Relaxed structures from a DFT study of Ruddlesden-Popper Sr5Ti4O13; (001) film at -1% biaxial strain

They can include metastable forms, forms that only their symmetry keeps from distorting, and reference structures, such as a clean host or a free molecule. Many lattices were held, and may come from another functional. Learned potentials proposed many of the starting structures, and made any amorphous part.

A crystal, started in the Ruddlesden–Popper n = 4 structure (Sr5Ti4O13), loosely relaxed in PBEsol while clamped as a (001) film:
{"group": "Cmce", "cell": {"a": 36.077, "b": 5.44, "c": 5.44}, "sites": [["O", "4a", 0, 0, 0], ["O", "8d", 0.1088, 0, 0], ["O", "8d", 0.2184, 0, 0], ["O", "16g", 0.0545, 0.2249, 0.2751], ["O", "16g", 0.1632, 0.2422, 0.7422], ["Sr", "4b", 0, 0, 0.5], ["Sr", "8d", 0.1083, 0, 0.5], ["Sr", "8d", 0.2131, 0, 0.5], ["Ti", "8d", 0.0546, 0, 0], ["Ti", "8d", 0.1642, 0, 0]]}

A crystal, started in the Ruddlesden–Popper n = 4 structure (Sr5Ti4O13), relaxed in PBEsol while clamped as a (001) film:
{"group": "Ccce", "origin": 2, "cell": {"a": 5.44, "b": 36.088, "c": 5.44}, "sites": [["O", "4b", 0, 0.25, 0.75], ["O", "8f", 0, 0.0316, 0.75], ["O", "8f", 0, 0.1412, 0.75], ["O", "16i", 0.2205, 0.1955, 0.0295], ["O", "16i", 0.2417, 0.0868, 0.4917], ["Sr", "4a", 0, 0.25, 0.25], ["Sr", "8f", 0, 0.0369, 0.25], ["Sr", "8f", 0, 0.1416, 0.25], ["Ti", "8f", 0, 0.0858, 0.75], ["Ti", "8f", 0, 0.1954, 0.75]]}

A crystal, started in the Ruddlesden–Popper n = 4 structure (Sr5Ti4O13), relaxed in r2SCAN+rVV10 while clamped as a (001) film:
{"group": "Ccce", "origin": 2, "cell": {"a": 5.45, "b": 36.15, "c": 5.45}, "sites": [["O", "4b", 0, 0.25, 0.75], ["O", "8f", 0, 0.0318, 0.75], ["O", "8f", 0, 0.1413, 0.75], ["O", "16i", 0.226, 0.1956, 0.024], ["O", "16i", 0.2451, 0.0869, 0.4951], ["Sr", "4a", 0, 0.25, 0.25], ["Sr", "8f", 0, 0.0368, 0.25], ["Sr", "8f", 0, 0.1417, 0.25], ["Ti", "8f", 0, 0.086, 0.75], ["Ti", "8f", 0, 0.1955, 0.75]]}

A crystal, started in the Ruddlesden–Popper n = 4 structure (Sr5Ti4O13), relaxed in LDA while clamped as a (001) film:
{"group": "Ccce", "origin": 2, "cell": {"a": 5.387, "b": 35.782, "c": 5.387}, "sites": [["O", "4b", 0, 0.25, 0.75], ["O", "8f", 0, 0.0315, 0.75], ["O", "8f", 0, 0.1411, 0.75], ["O", "16i", 0.2174, 0.1955, 0.0326], ["O", "16i", 0.2395, 0.0868, 0.4895], ["Sr", "4a", 0, 0.25, 0.25], ["Sr", "8f", 0, 0.0368, 0.25], ["Sr", "8f", 0, 0.1414, 0.25], ["Ti", "8f", 0, 0.0858, 0.75], ["Ti", "8f", 0, 0.1954, 0.75]]}
